Relaxed structures from a DFT study of the gas-phase reaction WF6 + SiH3OSiOSiH3 → W(SiF(OSiH3)2)F5; second reactant: a molecular model of a twofold Si, surface modeled: silica

They can include metastable forms and fragments. Learned potentials proposed many of the starting structures.

A free molecule (6 F, 6 H, 2 O, 3 Si and 1 W atoms, singlet), relaxed in ωB97X-D3(BJ):
18
pbc="F F F"
W 1.446 1.448 0.41
F 0.747 2.059 2.017
F 1.354 -0.346 -0.171
F 2.542 1.635 -1.067
F 0.861 3.1 -0.173
F 2.712 0.741 1.566
F -1.945 2.002 0.439
Si -0.995 0.79 0.082
O -1.32 -0.441 1.056
Si -0.62 -1.654 1.936
H -1.596 -2.071 2.967
H 0.613 -1.133 2.574
H -0.296 -2.788 1.04
O -1.151 0.461 -1.483
Si -0.682 -0.706 -2.564
H -0.632 -2.019 -1.879
H 0.651 -0.351 -3.103
H -1.689 -0.727 -3.649
